Relaxed structures: P-3m1 La2O3(0001) on Pa-3 SrN2O6(111)

7 cells of La2O3(0001) on 1 of SrN2O6(111), with [1-540] along [10-1]; the film is strained by +4.7% and +4.7% in the plane and −6.4% along its normal. The learned potential PET-MAD placed the film on the substrate, for up to three pairs of terminations. DFT then relaxed up to 6 Å on each side of the interface, with the rest of the substrate held and the rest of the film rigid, and the same atoms of each slab alone.

The interface (42 La, 40 N, 183 O and 20 Sr atoms), relaxed in r2SCAN+rVV10:
285
Lattice="10.8668 0 0 -5.4334 9.411 0 0 0 51.84" pbc="T T F"
O -0.435 4.435 6.629
O 1.803 6.835 6.63
O -1.39 7.548 6.638
O 3.215 0.15 6.666
O 9.084 2.728 6.666
O 3.958 6.554 6.679
N -1.194 3.676 7.229
N 2.841 6.573 7.236
N -1.676 8.588 7.23
N 5.423 3.137 8.443
O 4.313 3.709 8.429
N 10.862 0.001 8.468
O 0.133 1.245 8.46
O 5.485 1.887 8.451
O -1.384 3.849 8.478
O 6.475 3.813 8.467
O 2.78 6.302 8.482
O -4.432 8.673 8.486
O -1.418 8.677 8.476
O 4.282 8.912 8.479
Sr 0.001 6.27 8.552
Sr 2.748 1.503 8.797
Sr 8.182 1.635 8.805
Sr 5.358 6.277 8.806
O 1.436 3.828 9.006
O -2.846 6.251 9.007
O 1.385 8.742 9.004
N 1.74 4.094 10.188
N -2.757 5.862 10.189
N 1.01 8.867 10.188
O -1.647 5.758 10.743
O 6.731 0.505 10.821
O 2.517 3.327 10.821
O 1.282 5.104 10.752
O 7.064 5.58 10.832
O 0.363 7.965 10.753
O 1.636 0.548 11.083
O 3.798 0.615 11.053
O 9.589 1.15 11.084
O 8.439 2.986 11.057
O 4.064 5.812 11.06
O 5.077 7.727 11.088
N 2.731 0.372 11.662
N 9.182 2.183 11.659
N 4.389 6.857 11.662
O -1.352 2.412 12.84
O 4.021 7.034 12.84
O -2.668 9.376 12.84
O 4.319 2.55 13.035
O 6.499 2.466 13.035
N 5.433 3.137 13.034
O 5.482 4.396 13.035
Sr 0 0 13.181
Sr 5.433 0 13.181
Sr -2.717 4.705 13.181
Sr 2.717 4.705 13.181
O -0.048 5.015 13.328
N 0 6.274 13.329
O -1.066 6.945 13.328
O 1.114 6.861 13.328
O 8.102 0.035 13.522
O 1.413 2.377 13.522
O 6.786 6.999 13.522
N 1.026 2.545 14.709
N -3.743 7.25 14.709
N 2.717 9.027 14.709
O 0.299 1.678 15.263
O 1.364 3.58 15.342
O -3.015 6.439 15.342
O -4.129 8.313 15.263
O 1.651 8.803 15.342
O 3.831 8.831 15.263
O 5.135 1.459 15.536
O -1.651 3.745 15.457
O 7.036 3.717 15.536
O 4.129 4.235 15.536
O 3.015 6.109 15.457
O -1.364 8.968 15.457
N 4.407 0.592 16.09
N 8.15 3.521 16.09
N 3.743 5.298 16.09
O 4.021 0.76 17.276
O 8.198 3.102 17.276
O 4.081 5.549 17.276
O 1.066 5.603 17.471
O -1.114 5.687 17.471
N 0 6.274 17.47
O 0.048 7.532 17.471
Sr 0 3.137 17.618
Sr 5.433 3.137 17.618
Sr -2.717 7.843 17.618
Sr 2.717 7.843 17.618
N 0 0 17.765
O 1.114 0.587 17.764
O 9.801 0.671 17.764
O 5.385 8.152 17.764
O 6.786 0.725 17.959
O 2.668 3.172 17.959
O 6.846 5.514 17.959
N 7.124 0.976 19.146
N 2.717 2.753 19.146
N 6.46 5.682 19.146
O 6.737 2.039 19.699
O 3.831 2.557 19.699
O 5.732 4.815 19.699
O 7.851 0.165 19.778
O 1.651 2.529 19.778
O 6.798 6.717 19.778
O -1.364 2.694 19.894
O 3.783 6.882 19.894
O -2.418 9.245 19.894
O -0.299 4.596 19.973
O 1.603 6.854 19.973
O -1.304 7.372 19.973
N -1.026 3.729 20.526
N 2.717 6.658 20.526
N -1.691 8.435 20.526
O -1.413 3.897 21.713
O 2.765 6.239 21.713
O -1.352 8.686 21.713
N 0 0 21.906
O 0.048 1.259 21.907
O -4.368 8.74 21.907
O 4.319 8.823 21.907
Sr 2.717 1.569 22.054
Sr 8.15 1.569 22.054
Sr 0 6.274 22.054
Sr 5.433 6.274 22.054
O 5.385 1.878 22.201
N 5.433 3.137 22.201
O 6.548 3.724 22.201
O 4.368 3.808 22.201
O 1.352 3.862 22.395
O -2.765 6.309 22.395
O 1.413 8.651 22.395
N 1.727 4.147 23.567
N -2.715 5.836 23.565
N 0.976 8.839 23.565
O 1.429 5.253 24.077
O -1.604 5.548 24.071
O 0.171 8.023 24.074
O 6.781 0.428 24.209
O 2.408 3.325 24.209
O 7.104 5.66 24.214
O 1.821 0.48 24.253
O 9.54 1.336 24.258
O 4.936 7.588 24.258
O 8.085 2.927 24.548
O 4.292 5.531 24.55
O 3.916 0.938 24.554
N 2.855 0.45 24.97
N 9.036 2.245 24.965
N 4.401 6.696 24.965
O -1.347 2.446 26.102
O 3.981 7.015 26.101
O -2.638 9.34 26.108
Sr 5.433 9.406 26.072
O 0.037 5.016 26.514
N -0.001 6.266 26.497
O -1.104 6.856 26.514
O 1.061 6.929 26.518
O 8.12 0.115 26.627
O 1.472 2.314 26.627
O 6.699 6.97 26.628
Sr -2.542 4.639 26.817
Sr 2.679 4.886 26.818
Sr -0.142 9.28 26.818
O 6.295 2.224 27.706
N 0.922 2.439 27.738
O 4.214 2.834 27.71
N 5.433 3.134 27.714
O 5.778 4.34 27.704
N -3.782 7.386 27.737
N 2.857 8.987 27.736
O 0.103 1.58 28.13
O -4.113 8.525 28.13
O 4.01 8.704 28.131
O 1.179 3.437 28.452
O -3.048 6.662 28.451
O 1.865 8.712 28.451
O -1.817 4.279 29.159
O 2.624 5.695 29.162
O -0.814 8.828 29.162
La 0.001 6.274 30.165
La 6.115 0.778 30.451
La -0.827 2.453 30.452
La 3.05 3.721 30.452
La 7.13 4.9 30.451
La 3.72 7.465 30.454
La -2.895 8.892 30.454
O 5.432 3.133 30.568
O 8.514 0.551 30.694
O 1.656 1.755 30.694
O 6.128 7.093 30.693
O 0.547 4.441 31.514
O -1.858 6.713 31.514
O 1.31 7.66 31.515
O 4.152 0.682 31.738
O 8.195 3.248 31.739
O 3.952 5.468 31.739
O 5.432 9.406 32.396
La 8.711 0.508 33.242
La 1.519 1.606 33.241
La 6.066 7.285 33.242
La 5.432 3.133 33.254
La -1.526 4.576 33.316
La 2.229 5.796 33.317
La -0.705 8.439 33.317
O 6.29 0.957 33.753
O 3.118 3.478 33.752
O 6.889 4.964 33.753
O -0.714 2.353 33.862
O 3.747 7.612 33.863
O -3.037 8.845 33.862
O -0.001 6.27 33.994
O 8.536 0.444 35.683
O 1.55 1.789 35.683
O 5.431 3.133 35.683
O -1.555 4.478 35.683
O 2.326 5.822 35.683
O 6.207 7.167 35.683
O -0.778 8.511 35.683
La 6.21 0.892 36.264
La -0.776 2.237 36.264
La 3.105 3.581 36.264
La 6.986 4.925 36.264
La 0 6.27 36.264
La 3.881 7.614 36.264
La -3.105 8.959 36.264
O 3.879 1.34 37.641
O 7.76 2.684 37.641
O 0.774 4.029 37.641
O 4.655 5.373 37.641
O -2.331 6.718 37.641
O 1.55 8.062 37.641
O 5.431 9.406 37.641
La 8.539 0.444 39.019
La 1.553 1.789 39.019
La 5.434 3.133 39.019
La -1.552 4.478 39.019
La 2.329 5.822 39.019
La 6.21 7.166 39.019
La -0.776 8.511 39.019
O 6.209 0.892 39.601
O -0.776 2.236 39.601
O 3.105 3.581 39.601
O 6.986 4.925 39.601
O 0 6.269 39.601
O 3.881 7.614 39.601
O -3.105 8.958 39.601
O 8.54 0.446 41.367
O 1.554 1.79 41.367
O 5.435 3.135 41.367
O -1.551 4.479 41.367
O 2.33 5.824 41.367
O 6.211 7.168 41.367
O -0.775 8.512 41.367
La 6.209 0.888 41.96
La -0.777 2.233 41.96
La 3.104 3.577 41.96
La 6.985 4.922 41.96
La -0.001 6.266 41.96
La 3.88 7.61 41.96
La -3.105 8.955 41.96
O 0.006 0.004 43.302
O 3.887 1.349 43.302
O 7.768 2.693 43.302
O 0.782 4.037 43.302
O 4.663 5.382 43.302
O -2.323 6.726 43.302
O 1.558 8.071 43.302
La 8.542 0.438 44.724
La 1.556 1.782 44.724
La 5.437 3.127 44.724
La -1.549 4.471 44.724
La 2.332 5.816 44.724
La 6.213 7.16 44.724
La -0.773 8.505 44.724
O 6.214 0.89 45.224
O -0.772 2.234 45.224
O 3.109 3.579 45.224
O 6.99 4.923 45.224
O 0.004 6.268 45.224
O 3.885 7.612 45.224
O -3.101 8.956 45.224

The strained slab of P-3m1 La2O3(0001) alone (42 La and 63 O atoms), relaxed in r2SCAN+rVV10:
105
Lattice="10.8668 0 0 -5.4334 9.411 0 0 0 28.8" pbc="T T F"
O 5.404 3.137 6.644
O -1.495 4.427 6.819
O 6.211 7.203 6.758
O 2.359 5.807 7.128
O 8.529 0.505 7.193
La 6.995 4.929 7.372
La 6.151 1.086 7.515
La 0.027 6.13 7.523
La 3.951 7.646 7.457
O -0.829 8.476 7.489
La 3.354 3.624 7.581
O 1.48 1.736 7.719
La -0.916 2.359 7.671
La -3.234 8.741 7.706
O 7.616 2.895 8.781
O 4.849 5.22 8.817
O 4.294 1.711 8.887
O -2.63 6.467 8.862
O 0.48 4.334 9.003
O 5.3 8.881 8.959
O 1.659 7.987 9.203
La 8.547 0.25 10.337
La 1.57 1.834 10.289
La -0.638 8.55 10.3
La 5.491 3.162 10.395
La -1.607 4.529 10.372
La 2.228 5.86 10.355
La 6.185 7.072 10.38
O -3.044 9.003 10.714
O -0.78 2.176 10.751
O 3.049 3.595 10.888
O 6.274 0.874 10.956
O -0.078 6.332 10.977
O 3.873 7.5 11.027
O 6.99 4.909 11.058
O 8.536 0.428 12.747
O 1.55 1.772 12.747
O 5.431 3.117 12.747
O -1.555 4.461 12.747
O 2.326 5.806 12.747
O 6.207 7.15 12.747
O -0.779 8.495 12.747
La 6.209 0.876 13.327
La -0.777 2.22 13.327
La 3.104 3.565 13.327
La 6.985 4.909 13.327
La 0 6.254 13.327
La 3.881 7.598 13.327
La -3.105 8.942 13.327
O 3.878 1.323 14.705
O 7.759 2.668 14.705
O 0.774 4.012 14.705
O 4.655 5.357 14.705
O -2.331 6.701 14.705
O 1.55 8.046 14.705
O 5.431 9.39 14.705
La 8.538 0.428 16.082
La 1.552 1.772 16.082
La 5.433 3.117 16.082
La -1.553 4.461 16.082
La 2.329 5.806 16.082
La 6.21 7.15 16.082
La -0.776 8.495 16.082
O 6.209 0.875 16.664
O -0.777 2.22 16.664
O 3.104 3.564 16.664
O 6.985 4.909 16.664
O -0.001 6.253 16.664
O 3.88 7.598 16.664
O -3.106 8.942 16.664
O 8.539 0.429 18.43
O 1.553 1.774 18.43
O 5.434 3.118 18.43
O -1.552 4.463 18.43
O 2.329 5.807 18.43
O 6.21 7.152 18.43
O -0.775 8.496 18.43
La 6.208 0.872 19.024
La -0.777 2.216 19.024
La 3.104 3.561 19.024
La 6.985 4.905 19.024
La -0.001 6.25 19.024
La 3.88 7.594 19.024
La -3.106 8.939 19.024
O 3.887 1.332 20.365
O 7.768 2.677 20.365
O 0.782 4.021 20.365
O 4.663 5.366 20.365
O -2.323 6.71 20.365
O 1.558 8.055 20.365
O 5.439 9.399 20.365
La 8.541 0.422 21.787
La 1.556 1.766 21.787
La 5.437 3.111 21.787
La -1.549 4.455 21.787
La 2.332 5.8 21.787
La 6.213 7.144 21.787
La -0.773 8.488 21.787
O 6.213 0.874 22.288
O -0.773 2.218 22.288
O 3.108 3.562 22.288
O 6.989 4.907 22.288
O 0.004 6.251 22.288
O 3.885 7.596 22.288
O -3.101 8.94 22.288
